Relaxed surfaces of Ti2AlRe (Fm-3m)

Miller indices refer to the conventional cell with roughly a = 6.2 Å. A slab's termination, or an adsorbate's site, needn't be the most stable one. Unless it was free, the lattice is the bulk crystal's, which may come from another functional.

A (110) slab (7 Al, 7 Re and 14 Ti atoms), relaxed in PBEsol:
28
Lattice="4.403 0 0 0 6.2269 0 0 0 27.9091" pbc="T T F"
Al 0 0 7.317
Ti 2.202 1.674 7.302
Ti 2.202 4.553 7.302
Re 0 3.113 7.555
Re 2.202 0 9.516
Ti 0 1.543 9.545
Ti 0 4.684 9.545
Al 2.202 3.113 9.558
Ti 2.202 1.551 11.747
Ti 2.202 4.676 11.747
Al 0 0 11.765
Re 0 3.113 11.773
Re 2.202 0 13.955
Ti 0 1.559 13.955
Al 2.202 3.113 13.955
Ti 0 4.667 13.955
Al 0 0 16.144
Re 0 3.113 16.136
Ti 2.202 1.551 16.162
Ti 2.202 4.676 16.162
Re 2.202 0 18.394
Ti 0 1.543 18.364
Al 2.202 3.113 18.352
Ti 0 4.684 18.364
Re 0 3.113 20.355
Al 0 0 20.592
Ti 2.202 1.674 20.607
Ti 2.202 4.553 20.607

A (111) slab (8 Al, 8 Re and 16 Ti atoms), relaxed in PBEsol:
32
Lattice="4.403 0 0 0 7.6263 0 0 0 29.0803" pbc="T T F"
Al 0 0.003 7.502
Ti 2.202 6.191 8.214
Ti 0 2.656 8.266
Re 2.202 1.215 9.182
Re 0 5.124 9.285
Ti 2.202 3.774 9.854
Ti 0 0.024 10.069
Al 0 2.585 10.933
Al 2.202 6.299 10.899
Ti 2.202 1.262 11.821
Ti 0 5.086 11.877
Re 2.202 3.804 12.749
Re 0 0.003 12.758
Ti 0 2.557 13.629
Ti 2.202 6.342 13.617
Al 2.202 1.262 14.507
Al 0 5.093 14.574
Ti 0 0.013 15.463
Ti 2.202 3.798 15.451
Re 0 2.551 16.331
Re 2.202 6.352 16.322
Ti 2.202 1.269 17.203
Ti 0 5.093 17.26
Al 2.202 3.77 18.147
Al 0 0.057 18.181
Ti 2.202 6.331 19.011
Ti 0 2.581 19.226
Re 2.202 1.232 19.795
Re 0 5.14 19.898
Ti 2.202 3.699 20.814
Ti 0 0.164 20.867
Al 2.202 6.352 21.578

A (331) slab (16 Al, 16 Re and 32 Ti atoms), relaxed in PBEsol:
64
Lattice="8.8061 0 0 2.2015 9.5962 0 0 0 26.1283" pbc="T T F"
Al 2.204 9.447 7.457
Ti 4.511 8.007 7.768
Ti 8.697 8.014 7.768
Re 6.604 6.563 8.321
Re 2.205 6.688 8.286
Ti 4.373 5.163 8.354
Ti 8.839 5.159 8.37
Al 2.223 3.535 8.737
Al 6.579 3.547 8.711
Ti 4.395 1.876 9.024
Ti 8.807 2.008 9.098
Re 2.171 0.495 9.574
Re 6.635 0.494 9.568
Ti 6.605 8.68 9.744
Ti 2.204 8.59 9.902
Al 8.783 7.072 10.246
Al 4.429 7.08 10.251
Ti 6.597 5.542 10.576
Ti 2.212 5.556 10.574
Re 4.398 4.017 10.865
Re 8.812 4.044 10.882
Ti 2.207 2.53 11.249
Ti 6.598 2.529 11.229
Al 4.405 1.03 11.608
Al 8.804 1.04 11.635
Ti 4.409 9.099 12.018
Ti 8.8 9.089 12.004
Re 2.203 7.558 12.395
Re 6.604 7.559 12.382
Ti 4.412 6.048 12.727
Ti 8.798 6.042 12.719
Al 6.606 4.532 13.064
Al 2.2 4.559 13.064
Ti 4.394 3.043 13.401
Ti 8.814 3.049 13.41
Re 2.202 1.532 13.747
Re 6.604 1.533 13.734
Ti 0.006 0.002 14.124
Ti 6.599 9.588 14.111
Al 4.402 8.061 14.52
Al 8.808 8.051 14.493
Ti 2.209 6.563 14.9
Ti 6.599 6.561 14.88
Re 8.8 5.047 15.246
Re 4.408 5.074 15.264
Ti 2.209 3.549 15.553
Ti 6.594 3.535 15.555
Al 4.377 2.011 15.878
Al 8.83 2.019 15.882
Ti 6.602 0.502 16.226
Ti 2.201 0.412 16.385
Re 2.171 8.597 16.561
Re 6.635 8.596 16.554
Ti 8.805 7.083 17.03
Ti 4.411 7.215 17.104
Al 2.227 5.544 17.417
Al 6.583 5.556 17.391
Re 6.601 2.404 17.843
Re 2.202 2.528 17.808
Ti 4.433 3.928 17.775
Ti 8.773 3.932 17.758
Ti 4.295 1.084 18.361
Ti 8.915 1.077 18.361
Al 8.804 9.24 18.672

A (100) slab (5 Al, 5 Re and 10 Ti atoms), relaxed in PBEsol with the first 8 atoms held:
20
Lattice="4.403 0 0 0 4.403 0 0 0 28.7104" pbc="T T F"
Ti 2.202 0 12.02
Ti 0 2.202 12.02
Al 0 0 13.577
Re 2.202 2.202 13.577
Ti 2.202 0 15.134
Ti 0 2.202 15.134
Re 0 0 16.69
Al 2.202 2.202 16.69
Al 0 0 7.307
Re 2.202 2.202 7.607
Ti 2.202 0 8.881
Ti 0 2.202 8.881
Al 2.202 2.202 10.438
Re 0 0 10.548
Ti 2.202 0 18.246
Ti 0 2.202 18.246
Al 0 0 19.784
Re 2.202 2.202 19.848
Ti 2.202 0 21.312
Ti 0 2.202 21.312

A (210) slab (16 Al, 16 Re and 32 Ti atoms), relaxed in PBEsol:
64
Lattice="6.2269 0 0 0 13.9237 0 0 0 25.8389" pbc="T T F"
Al 0 4.262 7.388
Re 3.113 4.073 7.693
Ti 1.624 2.128 8.022
Ti 4.603 2.128 8.022
Ti 1.54 8.979 8.182
Ti 4.687 8.979 8.182
Al 3.113 6.873 8.533
Al 0 0.019 8.732
Re 0 7.085 8.86
Re 3.113 0.056 8.958
Ti 1.626 11.841 9.307
Ti 4.601 11.841 9.307
Ti 1.54 4.863 9.442
Ti 4.687 4.863 9.442
Re 0 2.766 10.145
Al 3.113 2.792 10.14
Re 3.113 9.743 10.113
Al 0 9.795 10.207
Ti 1.562 0.69 10.84
Ti 4.665 0.69 10.84
Ti 1.576 7.645 10.809
Ti 4.651 7.645 10.809
Re 0 12.495 11.477
Al 3.113 12.509 11.453
Al 0 5.577 11.561
Re 3.113 5.566 11.566
Ti 1.555 3.474 12.214
Ti 4.672 3.474 12.214
Ti 1.56 10.457 12.259
Ti 4.667 10.457 12.259
Al 0 1.401 12.919
Re 3.113 1.382 12.937
Al 3.113 8.345 12.919
Re 0 8.365 12.902
Ti 1.559 6.273 13.625
Ti 4.668 6.273 13.625
Ti 1.553 13.214 13.579
Ti 4.673 13.214 13.579
Re 0 4.181 14.273
Al 3.113 4.17 14.278
Al 0 11.161 14.386
Re 3.113 11.175 14.362
Ti 1.537 2.101 15.03
Ti 4.689 2.101 15.03
Ti 1.551 9.057 14.999
Ti 4.676 9.057 14.999
Al 3.113 13.875 15.632
Re 0 0.003 15.726
Al 0 6.955 15.699
Re 3.113 6.981 15.694
Ti 1.573 4.884 16.396
Ti 4.654 4.884 16.396
Ti 1.488 11.829 16.532
Ti 4.739 11.829 16.532
Re 0 9.69 16.881
Re 3.113 2.662 16.979
Al 3.113 9.728 17.107
Al 0 2.874 17.306
Ti 1.573 0.768 17.657
Ti 4.654 0.768 17.657
Ti 1.489 7.619 17.817
Ti 4.738 7.619 17.817
Re 0 5.673 18.146
Al 3.113 5.484 18.451

A (221) slab (10 Al, 10 Re and 20 Ti atoms), relaxed in PBEsol:
40
Lattice="4.403 0 0 0 13.2091 0 0 0 25.0781" pbc="T T F"
Ti 2.202 4.387 7.467
Al 2.202 9.402 7.936
Re 0 3.013 8.122
Ti 2.202 1.586 8.347
Ti 0 7.884 8.308
Al 0 0.007 8.85
Re 2.202 6.614 9.057
Ti 0 5.198 9.352
Ti 2.202 11.703 9.405
Re 0 10.242 9.925
Al 2.202 3.703 10.011
Ti 0 2.205 10.474
Ti 2.202 8.833 10.46
Al 0 7.357 10.948
Re 2.202 0.713 10.967
Ti 2.202 5.89 11.548
Ti 0 12.455 11.465
Al 2.202 11.042 12.025
Re 0 4.387 12.05
Ti 0 9.555 12.514
Ti 2.202 2.92 12.564
Re 2.202 8.089 13.028
Al 0 1.433 13.053
Ti 0 6.585 13.53
Ti 2.202 0.02 13.613
Al 2.202 5.119 14.13
Re 0 11.762 14.111
Ti 0 3.642 14.618
Ti 2.202 10.271 14.604
Al 0 8.772 15.067
Re 2.202 2.233 15.153
Ti 0 0.772 15.673
Ti 2.202 7.277 15.726
Re 0 5.861 16.021
Al 2.202 12.468 16.228
Ti 0 10.889 16.731
Ti 2.202 4.591 16.771
Re 2.202 9.462 16.956
Al 0 3.073 17.142
Ti 0 8.089 17.611
